Relaxed crystal structures

Na2SnSe3 (P21/c), relaxed in HSE06:
{"group": "P2_1/c", "cell": {"a": 7.383, "b": 16.413, "c": 6.231, "beta": 112.76}, "sites": [["Na", "4e", 0.0356, 0.1684, 0.0055], ["Na", "4e", 0.2723, 0.5272, 0.1753], ["Sn", "4e", 0.4401, 0.1683, 0.6235], ["Se", "4e", 0.0852, 0.1427, 0.5338], ["Se", "4e", 0.3174, 0.5601, 0.6805], ["Se", "4e", 0.5074, 0.6812, 0.2613]]}

K2SnTe3 (Cmce), relaxed in HSE06:
{"group": "Cmce", "cell": {"a": 23.299, "b": 8.749, "c": 8.789}, "sites": [["K", "8d", 0.0779, 0, 0], ["K", "8d", 0.2346, 0, 0], ["Sn", "8d", 0.4161, 0, 0], ["Te", "8f", 0, 0.1651, 0.3348], ["Te", "16g", 0.1487, 0.1839, 0.6836]]}

K2SnO3 (Pnma), relaxed in HSE06:
{"group": "Pnma", "cell": {"a": 5.755, "b": 10.408, "c": 7.066}, "sites": [["K", "8d", 0.2342, 0.088, 0.1159], ["Sn", "4c", 0.2713, 0.25, 0.6609], ["O", "4c", 0.3421, 0.25, 0.3947], ["O", "8d", 0.0103, 0.1224, 0.726]]}

K2SnSe3 (P-1), relaxed in HSE06:
{"group": "P-1", "cell": {"a": 6.972, "b": 7.727, "c": 8.796, "alpha": 76.84, "beta": 75.15, "gamma": 67.57}, "sites": [["K", "2i", 0.1152, 0.2088, 0.1018], ["K", "2i", 0.3541, 0.5332, 0.3145], ["Sn", "2i", 0.3499, 0.0628, 0.6861], ["Se", "2i", 0.1543, 0.4, 0.7143], ["Se", "2i", 0.2691, 0.9595, 0.4538], ["Se", "2i", 0.3582, 0.8133, 0.9203]]}

K2SnSe3 (P21/c), relaxed in HSE06:
{"group": "P2_1/c", "cell": {"a": 7.952, "b": 18.09, "c": 6.64, "beta": 112.87}, "sites": [["K", "4e", 0.0405, 0.1711, 0.0109], ["K", "4e", 0.2845, 0.5325, 0.1591], ["Sn", "4e", 0.4408, 0.1733, 0.645], ["Se", "4e", 0.1123, 0.1436, 0.5445], ["Se", "4e", 0.3393, 0.5727, 0.6784], ["Se", "4e", 0.4881, 0.6949, 0.2013]]}

KSn3As3 (Pnma), relaxed in HSE06:
{"group": "Pnma", "cell": {"a": 10.529, "b": 4.086, "c": 20.281}, "sites": [["K", "4c", 0.2545, 0.25, 0.0519], ["Sn", "4c", -0.0281, 0.25, 0.6249], ["Sn", "4c", 0.3681, 0.25, 0.3463], ["Sn", "4c", 0.3557, 0.25, 0.744], ["As", "4c", -0.0209, 0.25, 0.8706], ["As", "4c", 0.1717, 0.25, 0.4237], ["As", "4c", 0.3028, 0.25, 0.2217]]}

K2SnTe3 (P-1), relaxed in HSE06:
{"group": "P-1", "cell": {"a": 7.311, "b": 8.086, "c": 9.564, "alpha": 77.27, "beta": 77.12, "gamma": 68.45}, "sites": [["K", "2i", 0.1416, 0.2076, 0.0814], ["K", "2i", 0.3581, 0.5173, 0.3265], ["Sn", "2i", 0.3446, 0.0615, 0.6825], ["Te", "2i", 0.1531, 0.4113, 0.7092], ["Te", "2i", 0.2633, 0.9624, 0.4429], ["Te", "2i", 0.3499, 0.8027, 0.9163]]}
